Relaxed surfaces of Fe2RhBO6 (P212121)

Miller indices refer to the conventional cell with roughly a = 10.1 Å, b = 8.6 Å, c = 4.5 Å. A slab's termination, or an adsorbate's site, needn't be the most stable one. Unless it was free, the lattice is the bulk crystal's, which may come from another functional.

A (100) slab with O2H added as an adsorbate (8 B, 16 Fe, 1 H, 50 O and 8 Rh atoms, net moment 1 μB), relaxed in r2SCAN+U with the first 28 atoms held:
83
Lattice="-8.9643 0 0 -4.4821 -8.5789 0 0 0 23.7348" pbc="T T F"
O -8.915 -3.622 5.939
O -4.433 -3.622 5.939
O -9.052 -0.628 5.936
O -4.57 -0.628 5.937
O -9.069 -6.425 6.472
O -4.586 -6.425 6.472
Fe -9.779 -2.17 6.566
Fe -5.296 -2.17 6.566
Fe -12.495 -8.089 6.868
Fe -8.013 -8.089 6.868
Rh -7.884 -4.866 6.942
Rh -3.401 -4.866 6.942
O -6.809 -3.271 7.663
O -2.326 -3.271 7.663
O -11.162 -6.464 7.795
B -9.737 -6.459 7.77
O -6.68 -6.464 7.794
B -5.255 -6.46 7.769
O -6.872 -0.907 7.76
O -2.39 -0.907 7.761
O -8.899 -2.12 8.407
B -7.454 -2.109 8.385
O -4.417 -2.121 8.407
B -2.972 -2.109 8.385
O -9.106 -7.617 8.509
O -4.625 -7.617 8.509
O -9.02 -5.253 8.504
O -4.538 -5.253 8.504
Rh -10.043 -3.664 9.258
Rh -5.556 -3.658 9.255
Fe -5.608 -0.519 9.372
Fe -1.119 -0.527 9.36
Fe -12.173 -6.453 9.706
Fe -7.701 -6.462 9.706
O -6.842 -2.169 9.774
O -2.359 -2.166 9.774
O -11.249 -7.96 10.313
O -6.767 -7.969 10.291
O -11.092 -5.038 10.265
O -6.618 -5.033 10.256
O -8.953 -3.681 10.931
O -4.442 -3.65 10.932
O -9.068 -0.749 10.963
O -4.609 -0.747 10.98
O -8.85 -6.477 11.458
O -4.354 -6.429 11.472
Fe -8.005 -2.18 11.52
Fe -3.505 -2.138 11.541
Fe -5.596 -4.798 11.839
Fe -10.1 -4.835 11.894
Rh -10.148 -7.955 11.988
Rh -5.647 -7.96 11.951
O -2.133 -3.358 12.747
O -6.565 -3.325 12.741
O -6.714 -0.958 12.741
O -2.173 -0.988 12.716
B -8.241 -6.393 12.841
O -6.786 -6.429 12.823
O -11.255 -6.432 12.877
B -3.719 -6.424 12.853
O -8.776 -5.178 13.428
O -9.038 -2.215 13.434
B -1.511 -2.159 13.446
O -4.422 -7.583 13.523
O -4.32 -5.227 13.544
B -5.985 -2.137 13.49
O -4.562 -2.09 13.48
O -8.905 -7.566 13.567
Fe -7.716 -3.794 14.344
Rh -7.904 -0.592 14.283
Fe -3.08 -3.881 14.432
Rh -3.389 -0.571 14.356
Fe -5.795 -6.312 14.558
O -6.691 -2.142 14.773
O -2.177 -2.145 14.773
Fe -10.355 -6.657 14.902
O -6.538 -7.919 15.331
O -10.994 -4.99 15.343
O -6.677 -4.944 15.292
O -11.609 -7.868 15.376
O -4.483 -0.293 15.924
H -7.065 -7.653 16.103
O -9.081 -7.581 16.225

A (100) slab with O2H added as an adsorbate (8 B, 16 Fe, 1 H, 50 O and 8 Rh atoms, net moment 1 μB), relaxed in r2SCAN+U with the first 28 atoms held:
83
Lattice="-8.9643 0 0 -4.4821 -8.5789 0 0 0 23.7348" pbc="T T F"
O -8.915 -3.622 5.939
O -4.433 -3.622 5.939
O -9.052 -0.628 5.936
O -4.57 -0.628 5.937
O -9.069 -6.425 6.472
O -4.586 -6.425 6.472
Fe -9.779 -2.17 6.566
Fe -5.296 -2.17 6.566
Fe -12.495 -8.089 6.868
Fe -8.013 -8.089 6.868
Rh -7.884 -4.866 6.942
Rh -3.401 -4.866 6.942
O -6.809 -3.271 7.663
O -2.326 -3.271 7.663
O -11.162 -6.464 7.795
B -9.737 -6.459 7.77
O -6.68 -6.464 7.794
B -5.255 -6.46 7.769
O -6.872 -0.907 7.76
O -2.39 -0.907 7.761
O -8.899 -2.12 8.407
B -7.454 -2.109 8.385
O -4.417 -2.121 8.407
B -2.972 -2.109 8.385
O -9.106 -7.617 8.509
O -4.625 -7.617 8.509
O -9.02 -5.253 8.504
O -4.538 -5.253 8.504
Rh -10.043 -3.664 9.258
Rh -5.556 -3.658 9.255
Fe -5.609 -0.518 9.371
Fe -1.119 -0.527 9.36
Fe -12.173 -6.453 9.707
Fe -7.699 -6.463 9.706
O -6.841 -2.169 9.774
O -2.358 -2.167 9.774
O -11.25 -7.96 10.313
O -6.766 -7.969 10.293
O -11.091 -5.039 10.264
O -6.616 -5.034 10.258
O -8.952 -3.681 10.93
O -4.441 -3.65 10.931
O -9.068 -0.75 10.963
O -4.609 -0.746 10.978
O -8.85 -6.478 11.456
O -4.354 -6.429 11.475
Fe -8.004 -2.179 11.519
Fe -3.505 -2.137 11.541
Fe -5.594 -4.797 11.839
Fe -10.098 -4.836 11.892
Rh -10.147 -7.955 11.987
Rh -5.645 -7.961 11.953
O -2.131 -3.363 12.748
O -6.562 -3.323 12.739
O -6.716 -0.957 12.739
O -2.171 -0.993 12.715
B -8.241 -6.393 12.839
O -6.785 -6.43 12.822
O -11.253 -6.432 12.879
B -3.718 -6.426 12.856
O -8.773 -5.177 13.425
O -9.037 -2.218 13.436
B -1.509 -2.164 13.446
O -4.42 -7.584 13.524
O -4.319 -5.229 13.549
B -5.984 -2.135 13.488
O -4.561 -2.084 13.475
O -8.901 -7.566 13.566
Fe -7.717 -3.79 14.34
Rh -7.902 -0.592 14.284
Fe -3.073 -3.887 14.434
Rh -3.388 -0.573 14.352
Fe -5.801 -6.312 14.557
O -2.177 -2.15 14.772
O -6.688 -2.141 14.771
Fe -10.349 -6.657 14.902
O -6.524 -7.935 15.318
O -10.983 -4.991 15.347
O -6.681 -4.944 15.29
O -11.601 -7.868 15.376
O -4.466 -0.288 15.936
H -7.008 -7.716 16.129
O -9.066 -7.576 16.225

A (100) slab with O2H added as an adsorbate (8 B, 16 Fe, 1 H, 50 O and 8 Rh atoms, net moment 1 μB), relaxed in r2SCAN+U with the first 28 atoms held:
83
Lattice="-8.9643 0 0 -4.4821 -8.5789 0 0 0 23.7348" pbc="T T F"
O -8.915 -3.622 5.939
O -4.433 -3.622 5.939
O -9.052 -0.628 5.936
O -4.57 -0.628 5.937
O -9.069 -6.425 6.472
O -4.586 -6.425 6.472
Fe -9.779 -2.17 6.566
Fe -5.296 -2.17 6.566
Fe -12.495 -8.089 6.868
Fe -8.013 -8.089 6.868
Rh -7.884 -4.866 6.942
Rh -3.401 -4.866 6.942
O -6.809 -3.271 7.663
O -2.326 -3.271 7.663
O -11.162 -6.464 7.795
B -9.737 -6.459 7.77
O -6.68 -6.464 7.794
B -5.255 -6.46 7.769
O -6.872 -0.907 7.76
O -2.39 -0.907 7.761
O -8.899 -2.12 8.407
B -7.454 -2.109 8.385
O -4.417 -2.121 8.407
B -2.972 -2.109 8.385
O -9.106 -7.617 8.509
O -4.625 -7.617 8.509
O -9.02 -5.253 8.504
O -4.538 -5.253 8.504
Rh -10.042 -3.665 9.254
Rh -5.559 -3.662 9.254
Fe -5.6 -0.522 9.374
Fe -1.123 -0.521 9.359
Fe -12.173 -6.459 9.709
Fe -7.705 -6.455 9.718
O -6.841 -2.168 9.773
O -2.356 -2.167 9.772
O -11.23 -7.956 10.324
O -6.766 -7.962 10.299
O -11.096 -5.037 10.258
O -6.616 -5.036 10.261
O -8.95 -3.687 10.929
O -4.451 -3.661 10.923
O -4.605 -0.752 10.988
O -9.067 -0.735 10.957
O -8.862 -6.481 11.486
O -4.36 -6.432 11.461
Fe -8.011 -2.175 11.505
Fe -3.494 -2.163 11.525
Fe -10.121 -4.812 11.888
Fe -5.593 -4.812 11.859
Rh -10.142 -7.966 12.001
Rh -5.646 -7.948 11.954
O -6.587 -3.335 12.717
O -2.143 -3.329 12.732
O -6.696 -0.974 12.739
O -2.174 -0.953 12.704
O -11.276 -6.408 12.838
O -6.808 -6.43 12.833
B -8.258 -6.428 12.871
B -3.753 -6.389 12.853
O -9.01 -2.191 13.392
B -5.98 -2.167 13.445
B -1.477 -2.164 13.413
O -4.551 -2.15 13.43
O -4.4 -7.573 13.538
O -8.836 -5.214 13.482
O -4.349 -5.209 13.511
O -8.905 -7.581 13.628
Fe -7.709 -3.84 14.326
Rh -7.853 -0.582 14.286
Rh -3.331 -0.657 14.387
Fe -3.247 -3.75 14.505
Fe -5.89 -6.469 14.628
Fe -10.442 -6.478 14.697
O -2.079 -2.143 14.748
O -6.672 -2.172 14.758
O -6.609 -8.036 15.197
O -11.394 -7.879 15.316
O -11.129 -4.916 15.323
O -6.65 -4.947 15.275
H -5.413 -2.524 15.899
O -4.433 -0.972 15.893
O -4.457 -2.393 16.139

A (100) slab (8 B, 16 Fe, 48 O and 8 Rh atoms), relaxed in r2SCAN+U with the first 28 atoms held:
80
Lattice="-8.9643 0 0 -4.4821 -8.5789 0 0 0 23.7348" pbc="T T F"
O -8.915 -3.622 5.939
O -4.433 -3.622 5.939
O -9.052 -0.628 5.936
O -4.57 -0.628 5.937
O -9.069 -6.425 6.472
O -4.586 -6.425 6.472
Fe -9.779 -2.17 6.566
Fe -5.296 -2.17 6.566
Fe -12.495 -8.089 6.868
Fe -8.013 -8.089 6.868
Rh -7.884 -4.866 6.942
Rh -3.401 -4.866 6.942
O -6.809 -3.271 7.663
O -2.326 -3.271 7.663
O -11.162 -6.464 7.795
B -9.737 -6.459 7.77
O -6.68 -6.464 7.794
B -5.255 -6.46 7.769
O -6.872 -0.907 7.76
O -2.39 -0.907 7.761
O -8.899 -2.12 8.407
B -7.454 -2.109 8.385
O -4.417 -2.121 8.407
B -2.972 -2.109 8.385
O -9.106 -7.617 8.509
O -4.625 -7.617 8.509
O -9.02 -5.253 8.504
O -4.538 -5.253 8.504
Rh -10.041 -3.662 9.253
Rh -5.559 -3.662 9.253
Fe -5.603 -0.523 9.369
Fe -1.121 -0.523 9.369
Fe -12.178 -6.459 9.709
Fe -7.696 -6.459 9.709
O -6.84 -2.167 9.773
O -2.358 -2.167 9.773
O -11.242 -7.963 10.313
O -6.76 -7.963 10.313
O -11.097 -5.036 10.255
O -6.615 -5.036 10.255
O -8.937 -3.671 10.922
O -4.454 -3.672 10.922
O -9.081 -0.747 10.98
O -4.599 -0.747 10.98
O -8.852 -6.457 11.461
O -4.369 -6.458 11.46
Fe -7.999 -2.169 11.525
Fe -3.517 -2.169 11.525
Fe -10.092 -4.813 11.864
Fe -5.61 -4.813 11.864
Rh -10.135 -7.952 11.981
Rh -5.653 -7.951 11.981
O -6.589 -3.327 12.723
O -2.106 -3.326 12.723
O -6.676 -0.964 12.729
O -2.194 -0.963 12.73
O -11.276 -6.409 12.827
B -8.24 -6.397 12.849
O -6.794 -6.409 12.827
B -3.758 -6.397 12.848
O -9.016 -2.169 13.44
O -4.534 -2.17 13.439
O -8.822 -5.195 13.473
O -4.339 -5.194 13.47
B -5.959 -2.168 13.463
B -1.476 -2.167 13.464
O -8.885 -7.558 13.572
O -4.403 -7.558 13.572
Rh -7.809 -0.574 14.293
Rh -3.326 -0.574 14.294
Fe -7.683 -3.801 14.366
Fe -3.202 -3.8 14.365
Fe -10.397 -6.457 14.669
Fe -5.914 -6.46 14.668
O -6.63 -2.136 14.761
O -2.147 -2.135 14.761
O -11.261 -7.911 15.298
O -6.779 -7.912 15.3
O -11.127 -4.916 15.297
O -6.642 -4.917 15.296
